Relaxed point defects in GeSn3O8 (P2/m)

Each is one defect in a periodic cell, named by the atoms that it adds and removes. Nearby atoms may have rearranged, and its site needn't be the most stable one. Unless it was free, the lattice is the bulk crystal's, which may come from another functional.

One interstitial Ge atom (Ge9O64Sn24, charge +3, atomic moments summing to 0.8 μB), relaxed in r2SCAN:
97
Lattice="0.0779 6.2581 -9.3222 -0.0779 6.2581 9.3222 9.358 6.2581 -0.0287" pbc="T T T"
O 1.356 6.257 -7.967
O 6.166 9.445 -7.87
Sn 2.273 7.802 -7.003
Sn 7.154 10.973 -6.977
O 3.237 6.257 -6.092
O 3.252 9.329 -6.082
O 8.069 9.407 -5.999
O 8.068 12.514 -6.016
O 5.662 10.949 -5.565
O 5.652 7.811 -5.53
O 0.893 4.742 -5.423
O 0.893 7.772 -5.423
Sn 4.703 6.257 -4.663
Sn 4.704 9.409 -4.662
Ge 9.382 9.386 -4.676
Sn 4.702 12.515 -4.659
Ge 9.311 12.515 -4.673
O 3.755 7.811 -3.794
O 3.743 10.947 -3.756
O 8.515 10.949 -3.802
O 8.514 14.081 -3.802
O 1.337 3.106 -3.325
O 1.337 9.408 -3.324
O 6.156 9.33 -3.242
O 6.124 12.515 -3.229
O 1.112 6.257 -2.959
Sn 2.385 4.604 -2.386
Sn 2.385 7.91 -2.385
Sn 7.017 10.906 -2.376
Sn 7.017 14.124 -2.376
Sn 7.132 7.802 -2.321
Sn 2.251 10.973 -2.345
O 3.239 9.445 -1.452
O 7.933 12.515 -1.469
O 3.134 6.257 -1.43
O 8.033 9.389 -1.356
O 3.194 12.515 -1.433
O 8.033 15.641 -1.356
Ge 0.317 6.257 -1.188
O 0.885 4.534 -0.946
O 5.591 4.692 -0.941
O 5.591 7.821 -0.941
O 0.885 7.98 -0.945
O 5.634 10.953 -0.884
O 5.634 14.077 -0.884
O 0.831 1.538 -0.844
O 0.831 10.976 -0.844
Sn 4.663 3.127 0
Sn 4.677 6.257 -0.007
Ge 9.342 6.257 -0.015
Ge 9.344 9.28 -0.015
Sn 4.664 9.386 0
Sn 4.651 12.515 0.006
Ge 9.343 15.75 -0.015
O 8.496 7.797 0.843
O 8.496 17.233 0.843
O 3.695 4.696 0.883
O 3.695 7.818 0.883
O 8.446 10.792 0.943
O 3.736 10.951 0.94
O 3.736 14.079 0.94
O 8.445 14.239 0.943
Ge 9.014 12.515 1.184
O 1.297 3.132 1.354
O 6.134 6.257 1.432
O 1.297 9.383 1.354
O 6.197 12.515 1.427
O 1.399 6.257 1.469
O 6.089 9.327 1.452
Sn 7.077 7.799 2.346
Sn 2.196 10.97 2.319
Sn 2.314 4.648 2.377
Sn 2.314 7.866 2.377
Sn 6.945 10.862 2.382
Sn 6.944 14.168 2.382
O 8.219 12.515 2.956
O 3.206 6.257 3.231
O 3.174 9.443 3.24
O 7.992 9.364 3.323
O 0.816 4.691 3.801
O 0.815 7.823 3.801
O 5.585 7.823 3.757
O 5.575 10.961 3.792
Ge 9.305 9.386 4.646
Ge 0.018 6.257 4.671
Sn 4.626 9.363 4.66
O 8.436 11 5.421
O 8.436 14.029 5.421
O 3.677 10.96 5.528
O 3.665 7.825 5.566
O 1.262 6.257 6.014
O 6.078 9.442 6.081
O 6.091 12.515 6.09
Sn 2.172 7.799 6.977
Sn 7.054 10.97 7.001
O 3.161 9.327 7.869
O 7.971 12.515 7.965

One interstitial Sn atom (Ge8O64Sn25, charge +4), loosely relaxed in r2SCAN:
97
Lattice="0.0779 6.2581 -9.3222 -0.0779 6.2581 9.3222 9.358 6.2581 -0.0287" pbc="T T T"
Ge 9.397 12.509 -9.296
O 1.323 6.256 -7.93
O 6.074 9.437 -7.829
Sn 2.282 7.797 -7.001
Sn 7.122 10.944 -6.905
O 3.307 9.351 -6.158
O 3.228 6.257 -6.082
O 8.027 9.378 -6.001
O 8.072 12.514 -6.018
O 0.864 4.664 -5.49
O 5.632 7.795 -5.549
O 0.865 7.85 -5.492
O 5.622 10.971 -5.532
Sn 4.712 9.392 -4.656
Ge 9.324 9.398 -4.682
Ge 9.352 12.515 -4.7
Sn 4.697 6.258 -4.627
O 3.737 7.838 -3.782
O 3.671 10.917 -3.776
O 8.511 10.956 -3.844
O 8.511 14.074 -3.845
O 1.324 6.259 -3.356
O 1.219 3.083 -3.279
O 1.22 9.435 -3.283
O 6.174 9.343 -3.234
O 6.082 12.515 -3.22
O 6.116 6.257 -3.118
Sn 2.197 4.64 -2.511
Sn 2.197 7.879 -2.517
Sn 7.049 10.932 -2.392
Sn 7.051 14.097 -2.391
Sn 7.179 7.83 -2.335
Sn 2.205 10.968 -2.332
O 3.124 3.154 -1.451
O 3.323 6.264 -1.547
O 3.129 9.362 -1.455
O 3.179 12.516 -1.463
O 7.947 12.514 -1.527
O 8.151 9.424 -1.398
O 8.151 15.604 -1.401
O 7.973 6.255 -1.279
O 5.675 4.585 -0.901
O 5.677 7.928 -0.898
O 5.602 10.917 -0.93
O 5.601 14.113 -0.93
O 0.8 1.521 -0.79
O 0.805 10.986 -0.791
O 1.095 4.962 -0.748
O 1.088 7.582 -0.748
Ge 2.288 6.269 -0.053
Sn 5.04 6.256 -0.102
Sn 4.675 12.514 -0.062
Sn 4.585 3.113 -0.018
Sn 4.586 9.403 -0.018
Ge 9.267 9.211 0.086
Sn 8.916 12.512 0.137
Ge 9.278 15.803 0.078
O 3.504 4.938 0.734
O 3.506 7.582 0.737
O 8.433 7.77 0.889
O 8.422 10.719 0.88
O 3.701 10.976 0.896
O 3.702 14.054 0.896
O 8.422 14.306 0.88
O 8.438 17.249 0.885
O 1.309 3.138 1.339
O 1.311 9.373 1.346
O 6.298 12.514 1.281
O 1.251 6.261 1.483
O 6.116 6.255 1.525
O 5.995 9.333 1.494
Sn 2.204 10.975 2.323
Sn 7.04 7.825 2.421
Sn 6.981 10.919 2.379
Sn 6.983 14.109 2.378
Sn 2.202 4.634 2.488
Sn 2.203 7.882 2.496
O 3.138 6.256 3.236
O 3.23 9.424 3.17
O 8.04 12.514 3.188
O 7.949 9.391 3.319
O 0.745 4.676 3.847
O 5.541 7.802 3.792
O 5.553 10.976 3.776
O 0.745 7.839 3.852
Ge 9.247 9.375 4.637
Ge 9.248 12.514 4.643
Sn 4.561 6.257 4.71
Sn 4.633 9.38 4.673
O 8.402 10.977 5.444
O 8.402 14.051 5.447
O 3.591 7.854 5.548
O 3.661 10.937 5.546
O 1.183 6.256 6.027
O 6.096 9.427 6.09
Sn 2.123 7.805 6.992
Sn 7.102 10.94 6.987

One interstitial Sn atom (Ge8O64Sn25, charge +2), loosely relaxed in r2SCAN:
97
Lattice="0.0779 6.2581 -9.3222 -0.0779 6.2581 9.3222 9.358 6.2581 -0.0287" pbc="T T T"
O 1.385 6.256 -7.998
O 6.143 9.418 -7.83
Sn 2.291 7.8 -7.029
Sn 7.154 10.97 -6.987
O 3.236 6.257 -6.096
O 3.24 9.33 -6.082
O 8.084 12.513 -6.018
O 8.045 9.457 -5.947
O 5.589 7.804 -5.589
O 5.655 10.942 -5.571
O 0.9 4.703 -5.499
O 0.899 7.81 -5.499
Ge 0.046 6.256 -4.674
Sn 4.694 6.256 -4.656
Sn 4.681 9.402 -4.669
Ge 9.389 9.387 -4.697
O 3.719 10.947 -3.782
O 8.578 10.939 -3.842
O 8.576 14.09 -3.844
O 3.79 7.8 -3.724
O 1.341 9.448 -3.376
O 1.336 6.257 -3.287
O 6.142 9.321 -3.264
O 6.079 12.514 -3.287
Sn 2.255 4.597 -2.471
Sn 2.256 7.917 -2.47
Sn 7.052 10.909 -2.49
Sn 7.051 14.12 -2.491
Sn 2.242 10.971 -2.358
Sn 7.13 7.805 -2.321
O 7.96 12.515 -1.701
O 3.266 9.427 -1.513
O 3.203 12.514 -1.476
O 8.039 9.389 -1.404
O 8.038 15.639 -1.404
O 2.845 6.256 -1.223
O 0.832 1.521 -0.853
O 0.981 4.431 -0.883
O 5.563 4.727 -0.947
O 5.562 7.786 -0.949
O 0.981 8.083 -0.882
O 0.831 10.993 -0.854
O 5.7 10.963 -0.9
O 5.701 14.065 -0.901
Ge 1.156 6.256 -0.315
Sn 4.647 12.514 -0.073
Ge 9.341 6.256 -0.023
Ge 9.342 9.274 -0.022
Sn 4.679 9.39 -0.02
Sn 4.679 15.638 -0.02
Ge 9.342 15.755 -0.022
Sn 4.672 6.256 0.06
Sn 8.154 12.516 0.246
O 8.491 7.773 0.826
O 8.49 17.257 0.825
O 3.692 4.676 0.898
O 3.692 7.837 0.898
O 8.383 10.615 0.944
O 3.768 10.975 0.91
O 3.766 14.053 0.909
O 8.385 14.415 0.947
O 6.369 12.515 1.294
O 1.306 3.105 1.363
O 1.307 9.409 1.362
O 1.463 6.256 1.455
O 6.126 6.257 1.452
O 6.066 9.352 1.492
Sn 7.078 7.8 2.337
Sn 2.214 10.971 2.294
Sn 2.26 4.642 2.393
Sn 2.259 7.871 2.392
Sn 7.045 10.846 2.487
Sn 7.045 14.183 2.489
O 3.177 6.257 3.234
O 3.162 9.44 3.241
O 8.003 12.514 3.24
O 7.969 9.315 3.373
O 5.511 10.967 3.732
O 0.756 4.692 3.782
O 0.754 7.822 3.781
O 5.579 7.829 3.753
Sn 4.597 6.257 4.629
Ge 9.311 9.384 4.626
Ge 9.291 12.515 4.637
Sn 4.604 9.369 4.653
O 3.642 7.824 5.542
O 8.435 10.962 5.456
O 8.435 14.067 5.456
O 3.712 10.971 5.598
O 1.264 9.322 5.945
O 1.24 6.257 5.989
O 6.063 9.451 6.059
O 6.109 12.514 6.067
Sn 2.164 7.8 6.965
Sn 7.052 10.965 7.002
O 3.188 9.345 7.809
O 7.956 12.515 7.963

O in place of one Ge atom (Ge7O65Sn24, charge -2), loosely relaxed in r2SCAN:
96
Lattice="0.0779 6.2581 -9.3222 -0.0779 6.2581 9.3222 9.358 6.2581 -0.0287" pbc="T T T"
O 6.161 9.346 -7.857
Sn 2.247 7.778 -7.051
Sn 7.222 10.931 -7.041
O 3.2 9.355 -6.112
O 3.257 6.25 -6.039
O 8.041 12.508 -5.981
O 8.03 9.356 -5.941
O 5.651 10.928 -5.637
O 0.845 4.674 -5.513
O 0.821 7.817 -5.545
O 5.679 7.807 -5.537
Ge 0.05 9.369 -4.663
Sn 4.681 9.383 -4.693
Ge 9.391 9.389 -4.691
Ge 9.389 12.507 -4.699
Sn 4.708 6.253 -4.623
O 3.78 10.968 -3.758
O 8.573 10.955 -3.795
O 8.582 14.072 -3.795
O 3.813 7.815 -3.698
O 1.454 9.34 -3.456
O 1.375 6.247 -3.353
O 6.178 9.428 -3.27
O 6.201 12.524 -3.288
Sn 7.122 7.893 -2.369
Sn 7.109 14.081 -2.351
Sn 2.238 4.685 -2.336
Sn 2.251 7.812 -2.337
Sn 2.236 10.906 -2.337
Sn 7.115 10.984 -2.338
O 3.29 9.345 -1.497
O 3.146 3.096 -1.42
O 3.208 6.237 -1.432
O 3.131 12.515 -1.431
O 8.128 6.417 -1.325
O 7.973 9.456 -1.342
O 8.002 12.53 -1.346
O 7.964 15.576 -1.324
O 0.643 1.69 -1.109
O 0.84 10.548 -1.024
O 5.559 14.058 -0.982
O 0.783 4.709 -0.866
O 5.67 4.695 -0.923
O 0.824 7.745 -0.866
O 5.657 7.825 -0.927
O 5.594 10.981 -0.947
Sn 4.715 6.258 -0.012
Sn 4.692 9.389 -0.014
Sn 4.628 12.513 0.003
Ge 9.346 12.539 -0.021
Sn 4.685 15.636 -0.02
Ge 9.35 15.629 -0.001
Ge 9.237 9.486 0.067
O 3.76 4.696 0.891
O 3.762 7.81 0.904
O 8.48 8.146 0.94
O 3.737 10.93 0.902
O 8.497 11.043 0.879
O 8.522 14.024 0.864
O 3.746 14.091 0.914
O 8.483 16.935 0.886
O 1.37 3.152 1.242
O 1.337 6.25 1.326
O 1.353 9.331 1.343
O 6.178 6.265 1.423
O 1.362 12.508 1.362
O 6.128 12.52 1.434
O 6.087 9.427 1.48
Sn 2.227 4.674 2.279
Sn 2.244 7.821 2.307
Sn 7.129 7.841 2.319
Sn 2.172 10.975 2.271
Sn 7.084 14.077 2.341
Sn 7.07 10.965 2.363
O 3.161 6.242 3.207
O 3.155 9.406 3.233
O 7.983 12.519 3.348
O 7.934 9.423 3.409
O 5.582 7.827 3.708
O 0.775 4.688 3.758
O 0.801 7.808 3.798
O 5.589 10.981 3.768
Sn 4.663 6.239 4.597
Ge -0.015 6.252 4.645
Sn 4.658 9.4 4.633
O 3.743 7.813 5.549
O 8.55 10.955 5.54
O 8.515 14.087 5.518
O 3.723 10.927 5.634
O 1.32 6.236 5.935
O 1.308 9.388 5.953
O 6.141 9.419 6.067
O 6.175 12.502 6.138
Sn 2.218 7.8 6.883
Sn 7.158 10.944 7.044
O 0.102 6.617 8.504

O in place of one Ge atom (Ge7O65Sn24, charge -4), loosely relaxed in r2SCAN:
96
Lattice="0.0779 6.2581 -9.3222 -0.0779 6.2581 9.3222 9.358 6.2581 -0.0287" pbc="T T T"
O 1.346 6.258 -7.905
O 6.098 9.339 -7.798
Sn 2.229 7.781 -7.07
Sn 7.182 10.934 -7.026
O 3.251 9.346 -6.112
O 8.041 9.387 -5.976
O 8.07 12.516 -6.033
O 5.668 10.961 -5.566
O 0.866 4.698 -5.485
O 0.865 7.819 -5.485
O 5.706 7.816 -5.517
Sn 4.706 9.382 -4.662
Ge 9.389 9.408 -4.701
Ge 9.385 12.516 -4.699
Ge 9.389 15.625 -4.701
Sn 4.711 6.258 -4.65
Sn 4.683 12.518 -4.632
O 8.528 10.978 -3.837
O 8.528 14.054 -3.837
O 3.752 7.812 -3.75
O 3.775 10.928 -3.729
O 1.346 3.153 -3.351
O 1.347 9.363 -3.352
O 1.34 6.258 -3.307
O 6.19 6.258 -3.177
O 6.161 9.381 -3.199
O 6.161 12.516 -3.216
Sn 2.249 4.684 -2.32
Sn 2.249 7.832 -2.32
Sn 7.176 7.841 -2.297
Sn 2.158 10.957 -2.306
Sn 7.125 10.961 -2.331
Sn 7.124 14.073 -2.332
O 3.341 9.358 -1.551
O 3.249 6.258 -1.462
O 3.18 12.516 -1.457
O 8.078 9.443 -1.42
O 8.048 12.517 -1.381
O 8.078 15.589 -1.419
O 5.691 4.709 -0.862
O 5.691 7.808 -0.862
O 5.642 10.974 -0.894
O 5.642 14.059 -0.894
O 1.065 1.997 -0.758
O 0.861 4.774 -0.807
O 0.861 7.743 -0.807
O 1.061 10.522 -0.763
Sn 4.675 3.126 -0.016
Ge 0.004 6.259 0.023
Sn 4.672 6.259 0.013
Sn 4.675 9.39 -0.016
Ge 9.343 9.4 0.025
Sn 4.632 12.517 0.009
Ge 9.343 15.633 0.024
O 8.362 8.138 0.84
O 8.479 11.021 0.828
O 8.479 14.012 0.829
O 8.361 16.895 0.839
O 3.702 4.692 0.891
O 3.702 7.825 0.891
O 3.706 10.936 0.879
O 3.706 14.097 0.879
O 1.302 6.258 1.408
O 1.245 3.191 1.478
O 6.113 6.259 1.461
O 1.247 9.326 1.476
O 6.019 9.436 1.525
O 6.102 12.516 1.483
Sn 7.104 7.841 2.297
Sn 2.152 10.994 2.254
Sn 2.218 4.686 2.358
Sn 2.218 7.831 2.358
Sn 7.102 10.955 2.356
Sn 7.102 14.077 2.356
O 3.204 6.258 3.197
O 3.173 9.428 3.21
O 3.221 12.517 3.223
O 7.963 9.388 3.346
O 8.021 12.516 3.349
O 0.774 4.666 3.823
O 5.591 7.814 3.757
O 0.774 7.851 3.822
O 5.627 10.958 3.805
Sn 4.628 9.392 4.661
Ge 9.316 12.516 4.762
O 8.421 10.881 5.446
O 8.42 14.151 5.444
O 3.696 7.847 5.595
O 3.673 10.962 5.572
O 1.623 6.258 5.664
O 6.083 9.394 6.124
Sn 2.078 7.817 7.017
Sn 7.099 10.934 7.026
O 0.035 6.26 7.09
O 3.264 9.416 7.77
O 8.137 12.518 7.894

O in place of one Ge atom (Ge7O65Sn24, charge -1, atomic moments summing to 0.9 μB), loosely relaxed in r2SCAN:
96
Lattice="0.0779 6.2581 -9.3222 -0.0779 6.2581 9.3222 9.358 6.2581 -0.0287" pbc="T T T"
O 1.412 6.246 -7.942
O 6.173 9.354 -7.857
Sn 2.248 7.781 -7.053
Sn 7.233 10.939 -7.049
O 3.211 9.356 -6.124
O 3.259 6.256 -6.043
O 8.058 9.367 -5.975
O 8.073 12.511 -6.012
O 5.669 10.937 -5.644
O 0.866 4.67 -5.497
O 0.848 7.831 -5.523
O 5.69 7.799 -5.533
Ge 0.045 9.372 -4.661
Sn 4.705 9.382 -4.719
Ge 9.394 9.388 -4.691
Ge 9.394 12.51 -4.699
Sn 4.701 6.255 -4.617
O 3.787 10.959 -3.786
O 8.566 10.957 -3.813
O 8.568 14.065 -3.815
O 3.81 7.833 -3.706
O 1.408 9.353 -3.392
O 1.349 3.113 -3.32
O 1.365 6.247 -3.337
O 6.179 9.432 -3.27
O 6.19 12.514 -3.277
Sn 7.117 7.896 -2.375
Sn 2.286 10.919 -2.374
Sn 7.108 14.072 -2.359
Sn 2.235 4.68 -2.331
Sn 2.261 7.806 -2.342
Sn 7.128 10.979 -2.339
O 3.255 9.359 -1.473
O 3.132 3.086 -1.408
O 3.211 6.237 -1.435
O 8.163 6.381 -1.405
O 8.029 9.443 -1.371
O 3.157 12.505 -1.44
O 8.016 12.531 -1.353
O 8.003 15.572 -1.364
O 0.676 1.566 -1.034
O 0.807 10.614 -1.044
O 5.574 14.063 -0.971
O 5.662 4.682 -0.926
O 0.832 7.778 -0.858
O 5.66 7.833 -0.927
O 5.61 10.968 -0.94
O 0.788 4.723 -0.85
Sn 4.718 6.258 -0.015
Sn 4.69 9.389 -0.003
Sn 4.651 12.514 0.004
Ge 9.346 12.549 -0.02
Sn 4.678 15.63 -0.01
Ge 9.332 15.602 0.007
Ge 9.228 9.525 0.085
O 8.457 16.954 0.813
O 3.759 4.699 0.891
O 3.759 7.809 0.902
O 8.468 8.156 0.923
O 3.731 10.939 0.895
O 8.483 11.056 0.879
O 8.513 14.029 0.856
O 3.74 14.08 0.911
O 1.362 3.157 1.243
O 1.326 6.257 1.331
O 1.344 9.348 1.329
O 6.196 6.267 1.405
O 6.131 12.522 1.442
O 6.087 9.432 1.487
Sn 2.228 4.681 2.284
Sn 2.238 7.825 2.304
Sn 7.127 7.844 2.319
Sn 2.182 10.98 2.281
Sn 7.084 14.079 2.345
Sn 7.066 10.969 2.375
O 3.163 6.247 3.204
O 3.157 9.407 3.219
O 7.997 12.523 3.334
O 7.948 9.422 3.391
O 5.592 7.827 3.705
O 0.79 4.686 3.78
O 0.814 7.813 3.814
O 5.588 10.982 3.782
Sn 4.672 6.245 4.586
Sn 4.649 9.393 4.624
Ge -0.027 6.252 4.652
O 3.734 7.808 5.536
O 8.522 10.954 5.524
O 8.496 14.087 5.501
O 3.711 10.921 5.627
O 1.29 6.232 5.97
O 6.122 9.398 6.062
O 6.167 12.502 6.149
Sn 2.233 7.791 6.88
Sn 7.121 10.918 7.02
O 0.018 6.594 8.682

O in place of one Ge atom (Ge7O65Sn24, charge -3, atomic moments summing to 0.9 μB), loosely relaxed in r2SCAN:
96
Lattice="0.0779 6.2581 -9.3222 -0.0779 6.2581 9.3222 9.358 6.2581 -0.0287" pbc="T T T"
Sn 4.759 9.387 -9.329
O 1.36 6.264 -7.941
O 6.14 9.356 -7.823
Sn 2.222 7.784 -7.079
Sn 7.219 10.931 -7.019
O 3.27 6.261 -6.094
O 3.233 9.35 -6.114
O 8.062 12.519 -6.003
O 8.032 9.351 -5.921
O 5.692 7.816 -5.559
O 5.673 10.959 -5.599
O 0.843 4.69 -5.515
O 0.854 7.834 -5.501
Ge 0.047 3.142 -4.651
Ge 0.04 6.26 -4.674
Sn 4.703 6.263 -4.68
Sn 4.709 9.384 -4.7
Ge 9.394 15.636 -4.682
O 3.78 10.952 -3.766
O 8.558 10.967 -3.814
O 8.555 14.07 -3.816
O 3.778 7.825 -3.746
O 1.379 9.374 -3.364
O 1.365 6.259 -3.338
O 6.176 9.401 -3.252
O 6.183 12.526 -3.242
Sn 2.26 4.694 -2.331
Sn 2.256 7.823 -2.34
Sn 7.131 7.865 -2.317
Sn 2.272 10.932 -2.333
Sn 7.125 10.969 -2.334
Sn 7.132 14.082 -2.329
O 3.321 9.348 -1.519
O 3.209 12.524 -1.466
O 3.234 6.264 -1.447
O 8.021 9.44 -1.392
O 8.037 12.524 -1.373
O 8.054 15.628 -1.412
O 7.873 6.252 -1.167
O 0.972 1.972 -0.899
O 5.64 4.693 -0.905
O 5.65 7.822 -0.897
O 5.62 10.972 -0.923
O 5.64 14.068 -0.908
O 0.846 4.775 -0.843
O 0.843 7.767 -0.843
O 1.042 10.583 -0.821
Ge 0.007 6.259 0.01
Sn 4.693 6.256 0.009
Sn 4.684 9.394 0.001
Ge 9.354 9.399 -0.007
Sn 4.646 12.519 0.005
Ge 9.346 15.623 0.004
O 8.504 11.021 0.828
O 8.498 14.02 0.823
O 3.733 4.701 0.909
O 3.739 7.817 0.912
O 8.441 8.144 0.886
O 3.717 10.942 0.883
O 3.718 14.098 0.882
O 8.448 16.888 0.893
O 1.308 3.195 1.396
O 1.319 6.264 1.377
O 6.16 6.256 1.44
O 1.31 9.319 1.394
O 6.06 9.429 1.499
O 6.121 12.516 1.455
Sn 2.141 10.998 2.24
Sn 2.231 4.69 2.331
Sn 2.234 7.828 2.338
Sn 7.136 7.846 2.294
Sn 7.106 10.955 2.335
Sn 7.1 14.081 2.329
O 3.177 6.258 3.224
O 3.149 9.432 3.21
O 8.01 12.523 3.325
O 7.963 9.413 3.377
O 5.589 7.831 3.721
O 0.795 4.697 3.82
O 0.786 7.818 3.823
O 5.618 10.963 3.773
Sn 4.651 6.266 4.645
Sn 4.618 9.4 4.633
Ge -0.026 6.249 4.684
O 8.463 10.951 5.485
O 3.686 7.825 5.556
O 3.703 10.968 5.582
O 8.52 14.051 5.566
O 1.369 6.251 5.927
O 1.329 9.421 5.922
O 6.087 9.378 6.081
O 6.125 12.535 6.098
Sn 2.157 7.85 7.001
Sn 7.043 10.932 6.983
O 9.124 12.225 7.718
O 3.257 9.425 7.787

O in place of one Ge atom (Ge7O65Sn24, charge +1, atomic moments summing to 2.6 μB), loosely relaxed in r2SCAN:
96
Lattice="0.0779 6.2581 -9.3222 -0.0779 6.2581 9.3222 9.358 6.2581 -0.0287" pbc="T T T"
O 1.21 6.425 -7.884
Sn 2.349 7.92 -6.954
Sn 7.123 10.931 -6.906
O 3.199 6.257 -6.174
O 3.274 9.457 -6.08
O 8.12 12.497 -6.052
O 8.055 9.363 -5.986
O 0.855 4.694 -5.56
O 5.63 7.839 -5.648
O 0.887 7.846 -5.515
O 5.64 10.957 -5.548
Ge 0.041 6.259 -4.656
Sn 4.731 9.38 -4.627
Sn 4.677 12.506 -4.633
O 8.54 14.064 -3.863
O 3.752 7.803 -3.81
O 8.561 10.948 -3.839
O 3.771 10.94 -3.709
O 1.36 6.259 -3.355
O 1.355 9.373 -3.346
O 6.226 9.351 -3.231
O 6.183 12.499 -3.245
Sn 2.295 4.707 -2.398
Sn 2.277 7.818 -2.38
Sn 7.116 14.066 -2.353
Sn 7.192 7.78 -2.318
Sn 2.229 10.941 -2.348
Sn 7.126 10.941 -2.329
O 3.23 3.15 -1.493
O 3.23 6.262 -1.475
O 3.206 9.372 -1.453
O 3.123 12.518 -1.404
O 8.038 12.507 -1.376
O 8.041 15.601 -1.405
O 8.007 9.411 -1.295
O 0.821 1.861 -0.988
O 5.631 4.685 -0.95
O 0.87 4.771 -0.903
O 0.855 7.752 -0.88
O 5.644 7.813 -0.941
O 5.593 10.957 -0.932
O 5.601 14.07 -0.941
O 0.868 10.709 -0.822
Ge 0.09 3.291 -0.075
Ge 0.007 9.241 -0.059
Ge 0.004 6.263 -0.018
Sn 4.709 6.252 -0.032
Sn 4.689 9.375 -0.024
Sn 4.652 12.518 -0.013
O 0.029 0.478 0.57
O 8.558 10.979 0.822
O 8.518 14.017 0.809
O 8.325 16.829 0.796
O 3.76 4.706 0.906
O 3.765 7.814 0.914
O 3.687 10.946 0.892
O 3.71 14.098 0.901
O 8.683 7.885 0.976
O 1.351 3.179 1.315
O 1.328 6.273 1.316
O 1.286 9.375 1.336
O 6.211 6.241 1.415
O 6.224 9.348 1.376
O 6.151 12.503 1.408
O 6.169 15.646 1.402
Sn 2.235 4.733 2.301
Sn 2.23 7.82 2.303
Sn 2.216 10.913 2.311
Sn 7.111 10.941 2.306
Sn 7.104 14.067 2.316
Sn 7.043 7.799 2.408
O 3.165 6.272 3.232
O 3.165 9.376 3.217
O 8.014 9.373 3.28
O 8.001 12.506 3.296
O 5.568 10.93 3.673
O 0.803 4.699 3.788
O 0.797 7.813 3.789
O 5.554 7.803 3.757
Sn 4.659 12.515 4.598
Ge 9.315 15.629 4.631
Ge -0.035 3.131 4.655
Ge -0.035 6.248 4.653
Sn 4.635 9.392 4.652
O 8.486 10.931 5.464
O 3.686 10.972 5.505
O 8.506 14.079 5.488
O 3.693 7.829 5.577
O 1.3 9.407 5.947
O 1.263 6.251 5.999
O 6.109 12.519 6.022
O 6.113 9.388 6.062
Sn 2.185 7.829 6.944
Sn 7.064 10.958 6.965
O 7.95 12.464 7.937
Sn 4.596 9.396 9.281

O in place of one Sn atom (Ge8O65Sn23, charge +2), loosely relaxed in r2SCAN:
96
Lattice="0.0779 6.2581 -9.3222 -0.0779 6.2581 9.3222 9.358 6.2581 -0.0287" pbc="T T T"
Sn 7.2 10.941 -7.003
O 2.218 7.53 -6.376
O 2.988 6.418 -6.003
O 3.251 9.4 -6.022
O 8.171 12.514 -6.029
O 1.158 7.64 -5.609
O 5.675 7.81 -5.579
O 5.701 10.953 -5.594
O 0.88 4.65 -5.509
Sn 4.747 9.394 -4.666
Sn 4.795 6.291 -4.587
Ge 9.362 12.346 -4.619
O 8.662 14.092 -3.949
O 8.532 10.889 -3.812
O 3.775 7.824 -3.744
O 3.801 10.964 -3.742
O 1.357 9.382 -3.377
O 1.35 3.128 -3.326
O 1.339 6.241 -3.325
O 6.232 12.514 -3.302
O 6.221 6.265 -3.181
O 6.2 9.373 -3.22
Sn 2.278 10.949 -2.36
Sn 7.15 14.081 -2.397
Sn 2.279 4.691 -2.349
Sn 2.265 7.818 -2.343
Sn 7.152 7.831 -2.282
Sn 7.101 10.954 -2.307
O 3.217 3.125 -1.47
O 3.199 12.52 -1.454
O 3.215 6.255 -1.446
O 3.198 9.385 -1.438
O 8.073 12.523 -1.414
O 8.078 15.621 -1.416
O 8.053 9.402 -1.34
O 5.652 14.086 -0.992
O 0.814 1.566 -0.899
O 0.828 4.707 -0.889
O 5.611 4.679 -0.906
O 0.839 7.81 -0.874
O 5.628 7.824 -0.896
O 0.83 10.918 -0.896
O 5.603 10.96 -0.919
Ge 9.354 15.615 -0.051
Ge 0.029 3.129 -0.015
Sn 4.678 6.248 0.018
Ge 0.005 6.26 -0.015
Sn 4.674 9.395 0.016
Ge 0.018 12.514 -0.016
Sn 4.672 12.542 -0.015
Sn 4.668 15.619 0.004
O 8.517 7.811 0.816
O 8.501 10.975 0.803
O 8.516 14.067 0.803
O 8.512 17.168 0.8
O 3.731 4.679 0.915
O 3.736 7.82 0.919
O 3.802 14.074 0.942
O 3.748 10.973 0.951
O 1.246 3.122 1.303
O 1.296 6.227 1.334
O 1.289 9.339 1.313
O 1.285 12.467 1.263
O 6.186 6.257 1.437
O 6.179 9.388 1.437
O 6.181 12.52 1.398
O 6.182 15.641 1.411
Sn 2.14 10.946 2.214
Sn 2.191 4.584 2.279
Sn 2.22 7.787 2.301
Sn 7.131 7.823 2.339
Sn 7.102 10.963 2.32
Sn 7.101 14.078 2.315
O 3.139 6.204 3.196
O 3.124 9.422 3.185
O 8.068 9.398 3.302
O 8.005 12.52 3.312
O 8.022 15.63 3.302
O 5.596 7.837 3.712
O 5.539 11.005 3.691
O 0.779 4.72 3.833
O 0.806 7.814 3.809
Sn 4.634 6.259 4.604
Sn 4.623 9.407 4.605
Ge -0.033 6.305 4.663
Ge -0.032 9.337 4.665
Ge 9.229 9.573 4.732
O 3.693 7.832 5.523
O 3.677 10.988 5.516
O 8.438 11.024 5.538
O 8.476 14.08 5.503
O 1.267 6.258 6
O 6.149 9.407 6.018
Sn 2.197 7.823 6.955
Sn 7.03 10.941 7.053
O 7.977 12.509 7.985
